Relaxed structures from a DFT study of interstitial H in amorphous Ga2O3

They can include metastable forms and reference structures, such as a clean host or a free molecule. Learned potentials proposed many of the starting structures, and made any amorphous part.

A periodic cell (Ga72HO108, charge +1), relaxed in r2SCAN:
181
Lattice="12.8044 0 0 0 12.8044 0 0 0 12.8044" pbc="T T T"
O 8.535 9.333 0.095
O 0.144 11.753 0.07
Ga 8.003 1.919 0.226
Ga 2.917 7.663 0.223
O 10.271 12.124 0.209
O 6.253 1.295 0.293
O 11.515 2.089 0.412
O 5.351 11.117 0.492
Ga 1.84 12.638 0.491
O 11.821 8.768 0.659
Ga 11.706 0.276 0.81
O 3.702 2.528 0.828
O 4.34 6.404 0.767
Ga 8.758 11.123 0.788
Ga 7.263 5.021 1.142
Ga 12.574 7.144 1.124
Ga 9.979 8.621 1.071
O 4.018 8.929 1.056
O 2.401 10.957 1.285
O 1.548 7.412 1.403
Ga 5.354 2.299 1.602
O 0.962 3.363 1.739
O 6.851 6.686 1.813
O 8.515 1.711 1.992
O 5.89 4.061 2.024
Ga 5.12 7.644 1.968
O 2.018 0.711 2.118
O 7.483 11.759 2.081
O 9.767 10.207 2.162
Ga 5.951 10.762 2.204
O 8.884 4.678 2.257
O 11.788 5.861 2.337
Ga 2.455 2.483 2.512
O 12.143 0.232 2.616
O 6.339 9.023 2.626
O 9.495 7.639 2.695
Ga 0.38 4.695 2.804
Ga 10.077 5.924 3.027
Ga 7.685 7.804 2.979
Ga 2.948 10.627 2.958
O 5.744 1.233 3.059
Ga 9.061 3.069 3.132
Ga 7.611 0.493 3.207
Ga 4.691 4.89 3.233
Ga 1.633 7.744 3.282
O 4.602 11.399 3.317
O 3.426 3.673 3.425
O 12.757 8.42 3.366
O 1.594 5.915 3.524
O 4.64 6.746 3.61
Ga 0.959 0.297 3.694
O 3.014 8.906 3.692
O 9.389 12.629 3.797
Ga 9.59 10.778 3.862
Ga 10.981 0.711 3.975
O 10.553 2.515 4.104
O 1.78 11.466 4.137
O 1.92 1.707 4.427
O 0.247 3.855 4.404
Ga 4.999 0.028 4.482
O 7.852 2.413 4.463
O 10.018 5.189 4.694
O 7.449 7.245 4.736
O 5.788 4.471 4.778
Ga 12.217 9.25 4.838
O 6.812 12.516 4.761
O 8.238 10.164 5.037
O 10.999 10.644 5.037
O 12.365 0.312 5.142
Ga 3.918 8.041 5.158
Ga 6.129 2.747 5.295
Ga 1.256 5.619 5.318
Ga 11.527 3.809 5.457
O 5.529 9.251 5.533
O 4.785 1.559 5.566
Ga 6.268 6.021 5.578
O 2.099 7.282 5.703
Ga 7.288 8.766 5.809
Ga 1.58 2.701 5.933
O 10.899 8.311 5.91
Ga 2.127 10.942 5.876
O 12.35 5.594 6.029
O 0.738 9.622 6.047
Ga 8.767 2.119 6.098
Ga 7.76 11.715 6.128
O 3.948 11.966 6.091
Ga 9.142 5.159 6.312
O 2.22 4.462 6.352
O 4.831 6.835 6.367
O 8.951 0.367 6.491
O 3.207 9.493 6.543
O 9.913 3.462 6.571
O 12.643 2.813 6.712
Ga 12.365 12.474 6.844
O 7.159 2.7 6.913
O 7.489 5.613 6.902
Ga 11.547 6.931 6.905
Ga 10.5 9.859 6.898
Ga 4.877 10.312 6.931
Ga 4.018 0.771 7.145
O 1.356 12.053 7.173
Ga 1.622 8.389 7.25
O 6.33 11.403 7.347
O 2.588 1.909 7.391
O 7.79 8.306 7.522
O 8.979 10.875 7.495
O 10.116 6.032 7.625
O 11.754 10.958 7.694
O 11.205 0.714 7.881
Ga 2.537 5.212 8.023
O 12.784 7.667 8.02
Ga 4.633 7.336 8.132
Ga 9.561 12.646 8.255
O 5.352 0.948 8.415
Ga 12.002 2.334 8.377
O 2.826 7.016 8.352
O 3.92 4.052 8.484
O 5.081 9.059 8.519
Ga 6.831 2.051 8.603
Ga 7.638 6.684 8.614
O 10.416 9.097 8.753
O 1.832 9.438 8.938
Ga 8.539 9.464 8.924
Ga 1.706 11.309 8.866
O 7.954 0.581 9.02
Ga 2.326 2.719 9.096
O 5.791 6.271 9.128
O 3.312 12.136 9.104
Ga 6.502 12.154 9.094
Ga 10.201 4.993 9.203
O 0.712 1.741 9.312
O 10.731 3.266 9.285
O 1.418 4.414 9.26
O 8.401 5.222 9.48
Ga 11.489 10.685 9.543
Ga 5.245 4.491 9.599
Ga 12.08 7.813 9.758
O 7.154 10.481 9.773
O 6.656 3.333 9.905
O 9.931 11.659 9.874
O 8.147 7.939 10.005
O 0.315 11.74 9.984
O 11.064 6.324 10.163
Ga 5.795 9.319 10.258
H 3.849 10.714 10.267
Ga 2.196 8.269 10.361
O 0.842 6.998 10.484
Ga 3.821 0.356 10.558
O 3.408 2.168 10.554
Ga 0.233 0.637 10.722
O 5.577 12.595 10.678
O 11.258 0.952 10.802
O 12.052 9.406 10.776
O 4.171 10.031 10.888
Ga 0.754 5.159 10.969
Ga 7.875 4.411 11.105
O 12.375 3.694 11.325
O 4.704 4.695 11.349
O 3.475 7.277 11.267
Ga 9.638 12.774 11.35
Ga 10.751 2.699 11.383
O 9.038 1.734 11.57
O 9.751 4.346 11.56
O 6.066 8.199 11.671
Ga 5.177 6.482 11.878
Ga 7.949 7.772 11.872
Ga 3.491 3.438 12.033
Ga 10.696 5.865 11.954
O 7.105 5.953 12.032
O 1.843 9.246 12.026
O 3.134 12.247 12.014
O 7.991 12.064 12.136
O 1.141 1.287 12.213
O 1.888 4.255 12.153
Ga 0.122 9.932 12.391
Ga 6.232 12.404 12.366
O 12.4 5.938 12.572
O 9.569 7.059 12.748
Ga 3.643 10.472 12.722
Ga 0.434 2.954 12.803
O 7.479 3.633 12.756

A periodic cell (Ga72HO108, charge +1), relaxed in HSE06:
181
Lattice="12.8044 0 0 0 12.8044 0 0 0 12.8044" pbc="T T T"
Ga 0.434 2.929 0.002
O 8.543 9.323 0.088
O 0.151 11.727 0.095
Ga 8.015 1.934 0.237
Ga 2.916 7.692 0.219
O 10.28 12.113 0.212
O 6.274 1.3 0.292
O 11.525 2.066 0.414
O 5.389 11.127 0.496
Ga 1.841 12.626 0.499
O 11.815 8.75 0.653
Ga 11.714 0.258 0.82
O 3.713 2.527 0.821
O 4.335 6.422 0.761
Ga 8.768 11.107 0.784
Ga 12.58 7.13 1.101
Ga 9.975 8.606 1.065
O 4.031 8.938 1.054
Ga 7.265 5.011 1.153
O 2.428 10.957 1.294
O 1.548 7.404 1.398
Ga 5.358 2.29 1.598
O 0.962 3.374 1.736
O 6.844 6.669 1.818
O 8.516 1.715 2.003
O 5.893 4.049 2.029
Ga 5.118 7.64 1.97
O 2.007 0.717 2.116
O 7.504 11.741 2.088
O 9.759 10.187 2.165
Ga 5.968 10.755 2.207
O 8.89 4.667 2.266
O 11.797 5.86 2.325
Ga 2.448 2.486 2.505
O 12.145 0.232 2.628
O 6.348 9.012 2.611
O 9.484 7.615 2.676
Ga 0.388 4.7 2.81
O 5.755 1.203 3.032
Ga 10.089 5.914 3.019
Ga 7.682 7.787 2.974
Ga 2.958 10.63 2.971
Ga 9.065 3.062 3.146
Ga 7.619 0.48 3.196
Ga 4.695 4.888 3.232
Ga 1.625 7.753 3.267
O 4.619 11.389 3.318
O 3.427 3.677 3.4
O 12.764 8.441 3.378
O 1.58 5.932 3.539
O 4.637 6.741 3.6
Ga 0.96 0.299 3.698
O 3.009 8.904 3.691
O 9.398 12.627 3.798
Ga 9.584 10.776 3.858
Ga 10.987 0.706 3.988
O 10.552 2.506 4.114
O 1.804 11.481 4.149
O 1.898 1.725 4.419
O 0.236 3.871 4.407
Ga 5.02 0.029 4.466
O 7.851 2.438 4.477
O 10.027 5.197 4.691
O 7.436 7.26 4.732
O 5.782 4.484 4.785
Ga 12.219 9.257 4.85
O 6.826 12.528 4.76
O 8.231 10.174 5.04
O 10.985 10.634 5.035
O 12.369 0.292 5.15
Ga 3.905 8.054 5.165
Ga 6.142 2.772 5.309
Ga 1.25 5.639 5.33
O 4.803 1.575 5.531
Ga 11.523 3.818 5.461
O 5.518 9.261 5.538
Ga 6.264 6.035 5.575
O 2.101 7.292 5.722
Ga 7.275 8.78 5.802
Ga 1.565 2.716 5.926
O 10.908 8.32 5.923
Ga 2.127 10.955 5.889
O 12.348 5.605 6.035
Ga 8.759 2.129 6.107
O 0.742 9.632 6.052
Ga 7.762 11.726 6.131
O 3.956 11.989 6.09
Ga 9.148 5.17 6.304
O 2.204 4.471 6.356
O 4.833 6.855 6.36
O 8.944 0.382 6.498
O 3.205 9.513 6.546
O 9.905 3.473 6.56
O 12.636 2.817 6.708
O 7.152 2.702 6.926
O 7.497 5.626 6.884
Ga 11.544 6.938 6.912
Ga 10.489 9.87 6.897
Ga 4.873 10.322 6.934
Ga 12.371 12.472 6.858
Ga 4.038 0.812 7.099
O 1.357 12.043 7.2
Ga 1.616 8.396 7.255
O 6.327 11.409 7.345
O 2.59 1.913 7.376
O 7.772 8.311 7.513
O 8.972 10.891 7.49
O 10.118 6.03 7.621
O 11.745 10.96 7.694
O 11.204 0.715 7.879
Ga 2.54 5.202 8.029
O 12.775 7.675 8.027
Ga 4.628 7.342 8.126
Ga 9.557 12.652 8.256
O 5.336 0.95 8.403
Ga 12.002 2.332 8.371
O 2.831 7 8.35
O 3.921 4.047 8.485
O 5.065 9.062 8.522
Ga 6.814 2.049 8.612
Ga 7.63 6.685 8.607
O 10.388 9.12 8.744
O 1.827 9.417 8.946
Ga 8.518 9.462 8.91
Ga 1.696 11.287 8.889
O 7.94 0.585 9.011
Ga 2.328 2.704 9.089
O 5.787 6.267 9.104
Ga 6.499 12.154 9.091
Ga 10.194 4.993 9.199
O 3.304 12.067 9.182
O 0.71 1.732 9.302
O 10.747 3.278 9.277
O 1.428 4.395 9.262
O 8.397 5.226 9.473
Ga 11.466 10.67 9.537
Ga 5.242 4.5 9.596
Ga 12.103 7.791 9.77
O 7.137 10.476 9.762
O 6.652 3.345 9.898
O 9.933 11.676 9.873
O 8.143 7.937 9.991
O 0.297 11.729 9.99
O 11.056 6.326 10.153
Ga 5.773 9.326 10.258
H 3.834 10.729 10.288
Ga 2.188 8.252 10.368
O 3.402 2.155 10.55
O 0.852 6.963 10.473
Ga 3.822 0.346 10.574
Ga 0.224 0.633 10.709
O 5.59 12.618 10.677
O 11.256 0.957 10.8
O 12.05 9.392 10.764
O 4.172 10.053 10.911
Ga 0.758 5.129 10.969
Ga 7.871 4.423 11.101
O 12.373 3.681 11.338
O 4.691 4.7 11.341
O 3.481 7.292 11.269
Ga 10.753 2.695 11.384
Ga 9.648 12.771 11.361
O 9.751 4.343 11.539
O 9.051 1.727 11.592
O 6.069 8.192 11.65
Ga 10.689 5.863 11.938
Ga 5.173 6.484 11.882
Ga 7.948 7.771 11.854
Ga 3.494 3.428 12.025
O 7.096 5.953 12.026
O 1.819 9.216 12.027
O 1.885 4.224 12.146
O 8.005 12.054 12.14
O 3.171 12.27 12.06
O 1.128 1.26 12.208
Ga 0.113 9.918 12.386
Ga 6.253 12.416 12.359
O 12.39 5.935 12.552
O 9.564 7.054 12.729
Ga 3.686 10.499 12.744
O 7.498 3.644 12.757

A periodic cell (Ga72HO108, charge -1), relaxed in r2SCAN:
181
Lattice="12.8044 0 0 0 12.8044 0 0 0 12.8044" pbc="T T T"
Ga 0.432 2.957 0.015
O 8.518 9.36 0.055
O 0.119 11.758 0.095
Ga 7.975 1.88 0.206
O 10.246 12.131 0.201
Ga 2.9 7.613 0.311
O 6.216 1.28 0.355
O 11.502 2.103 0.435
O 5.338 11.085 0.451
Ga 1.829 12.625 0.502
O 11.785 8.819 0.75
Ga 11.681 0.285 0.813
O 3.682 2.504 0.849
O 4.351 6.369 0.833
Ga 8.716 11.149 0.772
Ga 7.277 5.064 1.099
Ga 9.933 8.626 1.061
O 4.012 8.913 1.101
Ga 12.585 7.23 1.286
O 2.423 10.961 1.283
O 1.572 7.428 1.535
Ga 5.345 2.378 1.621
O 0.949 3.338 1.769
O 6.888 6.743 1.806
O 8.561 1.691 1.95
O 5.864 4.154 1.937
Ga 5.137 7.661 1.983
O 1.983 0.695 2.129
O 9.688 10.209 2.147
O 7.434 11.817 2.054
O 8.882 4.689 2.246
Ga 5.924 10.786 2.182
O 11.759 5.838 2.368
O 12.109 0.209 2.624
Ga 2.439 2.456 2.553
O 9.493 7.654 2.724
O 6.332 9.064 2.665
Ga 0.352 4.674 2.815
Ga 7.68 7.841 3.024
Ga 2.944 10.624 2.953
Ga 9.091 3.061 3.086
Ga 10.049 5.929 3.057
Ga 7.601 0.538 3.199
O 5.821 1.507 3.184
Ga 4.678 4.93 3.189
O 4.588 11.458 3.298
O 3.52 3.599 3.409
O 12.756 8.31 3.411
O 1.614 5.835 3.529
Ga 1.685 7.697 3.453
O 4.635 6.763 3.605
Ga 0.925 0.269 3.702
O 3.038 8.943 3.752
O 9.373 12.613 3.789
Ga 9.583 10.761 3.855
Ga 10.953 0.714 3.984
O 10.604 2.539 4.034
O 1.753 11.44 4.136
O 1.842 1.725 4.409
O 7.916 2.391 4.412
O 0.216 3.863 4.435
O 5.816 4.417 4.686
O 9.987 5.183 4.723
O 6.8 12.516 4.712
Ga 4.95 12.642 4.712
O 7.402 7.255 4.759
Ga 12.184 9.193 4.854
Ga 6.011 2.585 4.98
O 8.222 10.124 4.999
O 10.993 10.604 5.013
O 12.326 0.298 5.155
Ga 3.959 8.096 5.225
Ga 1.214 5.599 5.325
Ga 11.47 3.798 5.452
O 4.691 1.456 5.592
Ga 6.269 5.941 5.552
O 2.052 7.288 5.6
O 5.475 9.272 5.669
Ga 1.501 2.711 5.926
O 10.871 8.281 5.947
Ga 7.229 8.78 5.855
Ga 2.111 10.877 5.878
O 12.315 5.603 6.045
O 0.72 9.566 6.038
Ga 8.661 2.118 6.107
Ga 7.803 11.71 6.061
O 3.838 11.916 6.127
O 4.819 6.748 6.327
O 8.976 0.369 6.447
O 2.169 4.457 6.366
Ga 9.13 5.133 6.358
O 9.864 3.423 6.571
O 3.177 9.42 6.602
O 12.565 2.811 6.714
O 7.027 2.626 6.809
O 7.473 5.588 6.909
Ga 10.46 9.816 6.941
Ga 12.318 12.429 6.851
Ga 11.532 6.923 6.968
O 1.305 12.001 7.143
Ga 3.822 0.708 7.242
Ga 4.835 10.257 7.243
O 6.419 11.359 7.2
Ga 1.633 8.367 7.282
O 2.483 1.97 7.372
O 7.817 8.268 7.523
O 8.977 10.871 7.471
O 10.117 5.995 7.671
O 11.746 10.902 7.697
O 11.17 0.668 7.913
Ga 2.466 5.16 8.054
Ga 4.622 7.135 8.119
O 12.783 7.672 8.053
Ga 9.481 12.621 8.247
O 2.793 6.957 8.252
O 5.274 0.895 8.381
Ga 11.94 2.307 8.377
Ga 6.759 1.98 8.515
O 3.858 4.02 8.532
Ga 7.606 6.651 8.637
O 5.168 8.775 8.567
H 4.557 11.11 8.619
O 10.338 9.118 8.778
Ga 8.451 9.44 8.947
Ga 1.693 11.34 8.881
O 7.851 0.502 8.962
O 1.811 9.474 8.965
Ga 6.307 12.055 8.983
O 2.928 12.672 9.048
Ga 2.274 2.681 9.134
O 5.792 6.119 9.135
O 10.726 3.269 9.331
O 1.369 4.404 9.32
Ga 10.214 5.01 9.284
O 0.634 1.774 9.35
O 8.396 5.18 9.486
Ga 11.429 10.642 9.548
Ga 5.22 4.377 9.636
Ga 12.249 7.786 9.848
O 7.028 10.422 9.768
O 6.652 3.244 9.873
O 9.899 11.669 9.884
O 8.175 7.874 10.009
O 0.259 11.714 9.991
O 11.156 6.321 10.2
Ga 5.586 9.332 10.312
O 1.008 7.058 10.508
Ga 2.405 8.508 10.492
Ga 3.768 0.354 10.581
O 3.388 2.2 10.602
Ga 0.218 0.607 10.723
O 5.512 12.59 10.665
O 11.253 0.967 10.845
O 12.01 9.388 10.814
O 3.919 9.843 10.892
Ga 0.801 5.238 11.03
Ga 7.87 4.371 11.099
Ga 9.623 12.799 11.337
Ga 10.756 2.728 11.399
O 12.345 3.805 11.426
O 4.732 4.65 11.397
O 3.438 7.181 11.362
O 9.027 1.764 11.546
O 9.762 4.392 11.57
O 6.053 8.161 11.675
Ga 5.153 6.459 11.915
Ga 7.921 7.771 11.858
Ga 10.748 5.893 12.004
O 3.102 12.238 12.02
Ga 3.478 3.433 12.066
O 7.108 5.926 12.051
O 7.959 12.139 12.147
O 1.115 1.285 12.218
O 1.887 4.275 12.211
O 1.763 9.22 12.16
Ga 6.178 12.415 12.338
Ga 0.066 9.933 12.429
O 12.437 6.102 12.632
Ga 3.613 10.427 12.665
O 7.492 3.611 12.756
O 9.555 7.069 12.756

A periodic cell (Ga72HO108, charge -1), relaxed in HSE06:
181
Lattice="12.8044 0 0 0 12.8044 0 0 0 12.8044" pbc="T T T"
Ga 0.434 2.942 0.014
O 8.522 9.352 0.056
O 0.12 11.742 0.114
Ga 7.985 1.899 0.22
O 10.247 12.129 0.208
Ga 2.901 7.631 0.315
O 6.236 1.286 0.362
O 11.513 2.09 0.433
O 5.351 11.104 0.461
Ga 1.827 12.617 0.502
O 11.779 8.805 0.743
Ga 11.685 0.276 0.818
O 3.695 2.501 0.837
O 4.35 6.383 0.827
Ga 8.72 11.14 0.773
Ga 7.279 5.065 1.101
Ga 9.929 8.617 1.06
O 4.02 8.918 1.103
Ga 12.59 7.22 1.261
O 2.445 10.967 1.291
O 1.569 7.422 1.533
Ga 5.345 2.38 1.625
O 0.954 3.353 1.762
O 6.883 6.738 1.806
O 5.867 4.155 1.933
O 8.564 1.696 1.961
Ga 5.135 7.658 1.985
O 1.971 0.7 2.124
O 7.441 11.813 2.058
O 9.678 10.197 2.153
Ga 5.932 10.785 2.187
O 8.885 4.684 2.257
O 11.765 5.844 2.358
Ga 2.43 2.458 2.546
O 12.108 0.212 2.628
O 9.481 7.637 2.71
O 6.339 9.06 2.654
Ga 0.354 4.681 2.814
Ga 7.675 7.831 3.02
Ga 2.952 10.626 2.963
Ga 9.091 3.059 3.099
Ga 10.059 5.924 3.051
Ga 7.603 0.537 3.198
O 5.839 1.515 3.181
Ga 4.686 4.923 3.189
O 4.598 11.451 3.308
O 3.54 3.582 3.38
O 12.76 8.325 3.425
O 1.606 5.842 3.535
Ga 1.676 7.7 3.45
O 4.634 6.752 3.595
Ga 0.924 0.269 3.702
O 3.034 8.938 3.75
O 9.376 12.612 3.794
Ga 9.575 10.76 3.856
Ga 10.954 0.712 3.988
O 10.603 2.533 4.04
O 1.77 11.451 4.145
O 1.818 1.74 4.401
O 7.916 2.4 4.422
O 0.203 3.882 4.431
O 5.812 4.415 4.691
O 10.001 5.194 4.721
O 6.804 12.518 4.712
Ga 4.959 12.623 4.73
O 7.388 7.264 4.754
Ga 12.184 9.193 4.869
Ga 6.011 2.58 4.972
O 8.214 10.13 5.004
O 10.978 10.587 5.015
O 12.322 0.277 5.154
Ga 3.947 8.101 5.231
Ga 1.21 5.604 5.328
Ga 11.469 3.801 5.452
Ga 6.268 5.94 5.55
O 4.699 1.444 5.587
O 2.052 7.29 5.604
O 5.466 9.273 5.675
Ga 7.218 8.785 5.848
Ga 1.499 2.71 5.93
Ga 2.107 10.88 5.887
O 10.882 8.284 5.967
O 0.724 9.567 6.045
Ga 8.652 2.125 6.114
O 12.321 5.606 6.06
Ga 7.801 11.717 6.067
O 3.836 11.919 6.136
O 4.824 6.757 6.317
O 2.158 4.454 6.364
Ga 9.144 5.143 6.353
O 8.963 0.38 6.456
O 9.859 3.43 6.558
O 3.174 9.424 6.604
O 12.563 2.807 6.707
O 7.021 2.624 6.814
O 7.487 5.599 6.892
Ga 10.45 9.823 6.943
Ga 12.315 12.425 6.855
Ga 11.539 6.924 6.981
Ga 3.83 0.71 7.242
Ga 4.833 10.256 7.25
O 6.411 11.367 7.199
O 1.297 11.992 7.153
Ga 1.636 8.367 7.287
O 2.487 1.967 7.37
O 7.798 8.272 7.517
O 8.971 10.883 7.467
O 10.126 5.99 7.67
O 11.735 10.904 7.697
O 11.167 0.669 7.906
Ga 2.469 5.147 8.052
Ga 4.618 7.137 8.107
O 12.784 7.681 8.063
O 2.796 6.942 8.235
Ga 9.476 12.624 8.248
O 5.272 0.896 8.385
Ga 11.938 2.305 8.369
Ga 6.753 1.982 8.518
O 3.86 4.017 8.534
Ga 7.601 6.652 8.629
O 5.148 8.775 8.572
H 4.55 11.113 8.625
O 10.31 9.14 8.776
Ga 8.433 9.438 8.937
Ga 1.688 11.336 8.889
O 7.844 0.506 8.96
O 1.825 9.472 8.975
Ga 6.307 12.06 8.984
Ga 2.274 2.671 9.134
O 5.79 6.117 9.107
O 2.925 12.663 9.057
O 0.63 1.77 9.342
O 10.739 3.277 9.322
O 1.378 4.392 9.318
Ga 10.212 5.01 9.285
O 8.397 5.19 9.483
Ga 11.414 10.636 9.544
Ga 5.22 4.386 9.63
O 7.016 10.419 9.756
O 6.653 3.26 9.863
Ga 12.276 7.771 9.861
O 9.906 11.686 9.884
O 8.163 7.875 9.999
O 0.252 11.712 9.992
O 11.155 6.326 10.192
Ga 5.577 9.333 10.309
O 1.023 7.035 10.511
Ga 2.409 8.52 10.509
Ga 3.768 0.347 10.584
O 3.385 2.192 10.599
Ga 0.21 0.608 10.712
O 5.513 12.593 10.671
O 11.251 0.97 10.846
O 12.018 9.382 10.801
O 3.921 9.847 10.913
Ga 0.806 5.218 11.027
Ga 7.87 4.385 11.095
Ga 9.627 12.797 11.348
Ga 10.76 2.726 11.397
O 12.346 3.796 11.431
O 4.723 4.659 11.385
O 3.441 7.199 11.37
O 9.766 4.394 11.548
O 9.037 1.758 11.57
O 6.055 8.156 11.659
Ga 7.92 7.772 11.847
Ga 5.148 6.465 11.918
O 7.103 5.928 12.049
Ga 10.743 5.897 11.988
O 3.109 12.242 12.031
Ga 3.484 3.427 12.057
O 7.965 12.122 12.147
O 1.104 1.267 12.213
O 1.887 4.251 12.2
O 1.75 9.209 12.169
Ga 6.192 12.427 12.339
Ga 0.058 9.927 12.426
O 12.429 6.096 12.617
O 9.553 7.07 12.74
Ga 3.637 10.443 12.679
O 7.512 3.625 12.754

A periodic cell (Ga72HO108, charge +1), relaxed in r2SCAN:
181
Lattice="12.8044 0 0 0 12.8044 0 0 0 12.8044" pbc="T T T"
Ga 0.447 2.987 0.006
O 8.528 9.342 0.087
O 0.202 11.757 0.093
Ga 7.975 1.871 0.206
O 10.309 12.105 0.205
O 6.21 1.253 0.269
Ga 2.909 7.38 0.331
O 11.528 2.115 0.419
Ga 1.909 12.648 0.397
O 5.372 10.996 0.459
O 11.8 8.796 0.716
Ga 11.743 0.296 0.782
O 3.701 2.515 0.809
O 4.406 6.262 0.812
Ga 8.767 11.13 0.786
Ga 9.954 8.615 1.084
Ga 7.269 4.985 1.151
Ga 12.559 7.178 1.211
O 3.97 8.728 1.187
O 2.643 11.058 1.172
O 1.541 7.364 1.499
Ga 5.342 2.27 1.61
O 0.975 3.363 1.748
O 6.881 6.641 1.874
O 8.464 1.694 1.988
Ga 5.162 7.535 2.034
O 2.014 0.685 2.066
O 5.923 4.01 2.063
O 7.465 11.758 2.066
O 9.721 10.195 2.18
Ga 5.967 10.729 2.215
O 8.883 4.653 2.261
O 11.776 5.832 2.358
Ga 2.454 2.45 2.502
O 12.124 0.241 2.598
O 6.347 8.988 2.643
O 9.509 7.623 2.722
Ga 0.376 4.677 2.823
Ga 2.965 10.64 2.916
Ga 10.067 5.894 3.045
Ga 7.708 7.794 3.019
O 5.712 1.19 3.063
Ga 9.012 3.043 3.137
Ga 7.578 0.478 3.22
Ga 4.707 4.833 3.265
O 4.618 11.373 3.31
O 3.461 3.598 3.427
Ga 1.645 7.718 3.4
O 12.747 8.369 3.396
O 1.602 5.869 3.554
Ga 0.934 0.288 3.652
O 4.645 6.692 3.657
O 3.01 8.938 3.722
O 9.366 12.624 3.791
Ga 9.56 10.777 3.879
Ga 10.957 0.711 3.956
O 10.508 2.505 4.109
O 1.748 11.44 4.065
O 1.89 1.694 4.39
O 0.213 3.826 4.415
O 7.813 2.385 4.481
Ga 4.98 12.803 4.51
O 9.985 5.169 4.717
O 5.771 4.44 4.83
O 7.435 7.247 4.772
O 6.797 12.48 4.777
Ga 12.177 9.222 4.853
O 10.976 10.632 5.039
O 12.342 0.311 5.115
O 8.232 10.154 5.082
Ga 3.918 8.091 5.199
Ga 1.223 5.635 5.341
Ga 6.094 2.714 5.354
Ga 11.485 3.811 5.458
O 4.776 1.504 5.628
Ga 6.249 6.01 5.593
O 5.526 9.302 5.587
O 2.073 7.313 5.655
Ga 2.09 10.915 5.819
Ga 1.534 2.721 5.888
O 10.861 8.309 5.939
Ga 7.268 8.761 5.851
O 12.31 5.62 6.012
O 0.711 9.605 6.046
O 3.915 11.936 6.04
Ga 8.752 2.098 6.105
Ga 7.731 11.713 6.166
Ga 9.126 5.142 6.348
O 2.189 4.482 6.354
O 4.845 6.878 6.381
O 8.957 0.344 6.494
O 9.888 3.444 6.592
O 3.181 9.495 6.556
O 12.608 2.833 6.705
Ga 12.344 12.491 6.821
O 7.145 2.64 6.947
O 7.467 5.59 6.923
Ga 11.528 6.941 6.941
Ga 10.449 9.868 6.91
Ga 4.835 10.355 6.98
O 1.323 12.04 7.106
Ga 3.896 0.712 7.191
O 2.529 1.961 7.346
Ga 1.626 8.402 7.287
O 6.271 11.497 7.417
O 8.913 10.868 7.541
O 7.753 8.279 7.564
O 10.106 6.022 7.654
O 11.692 10.998 7.679
O 11.204 0.738 7.88
Ga 2.533 5.263 8.008
O 12.79 7.667 8.034
Ga 4.647 7.367 8.152
O 2.834 7.056 8.295
Ga 9.583 12.637 8.251
Ga 11.991 2.357 8.374
O 3.917 4.107 8.441
O 5.17 1.149 8.549
Ga 6.792 2.027 8.64
Ga 7.629 6.639 8.642
O 5.03 9.106 8.554
O 10.412 9.119 8.752
Ga 1.754 11.347 8.816
O 3.306 12.325 8.811
O 7.941 0.562 9.02
Ga 2.303 2.794 9.049
Ga 8.542 9.369 8.975
O 1.821 9.481 8.966
O 5.783 6.277 9.149
Ga 10.216 5.009 9.249
Ga 6.674 12.005 9.182
O 0.709 1.801 9.309
O 10.743 3.277 9.322
O 1.415 4.485 9.263
O 8.401 5.166 9.483
Ga 11.505 10.696 9.534
Ga 5.231 4.479 9.589
Ga 12.182 7.814 9.804
O 6.641 3.324 9.93
O 7.156 10.347 9.863
O 9.951 11.687 9.883
O 0.354 11.772 9.94
O 8.26 7.829 10.028
Ga 4.063 0.57 10.159
O 11.139 6.323 10.18
Ga 5.586 9.407 10.344
O 3.4 2.274 10.508
O 0.948 7.077 10.509
Ga 2.295 8.46 10.503
O 5.611 12.477 10.639
Ga 0.286 0.664 10.697
O 11.307 0.966 10.836
O 12.049 9.431 10.789
Ga 0.787 5.233 10.988
O 3.941 9.986 10.965
Ga 7.881 4.398 11.122
O 4.718 4.699 11.342
H 3.231 11.541 11.25
Ga 10.779 2.725 11.396
O 12.392 3.761 11.358
O 3.459 7.236 11.362
Ga 9.686 12.794 11.362
O 9.063 1.743 11.575
O 9.765 4.372 11.583
O 6.059 8.184 11.643
O 3.053 12.443 11.609
Ga 5.203 6.463 11.884
Ga 7.95 7.773 11.867
Ga 3.491 3.459 12.029
Ga 10.726 5.888 11.978
O 7.121 5.945 12.071
O 1.151 1.317 12.219
O 1.911 4.325 12.187
O 1.785 9.232 12.172
O 7.999 12.112 12.157
Ga 0.085 9.934 12.426
Ga 6.21 12.35 12.371
O 12.425 6.028 12.596
O 7.465 3.598 12.753
O 9.572 7.064 12.769
Ga 3.731 10.105 12.799
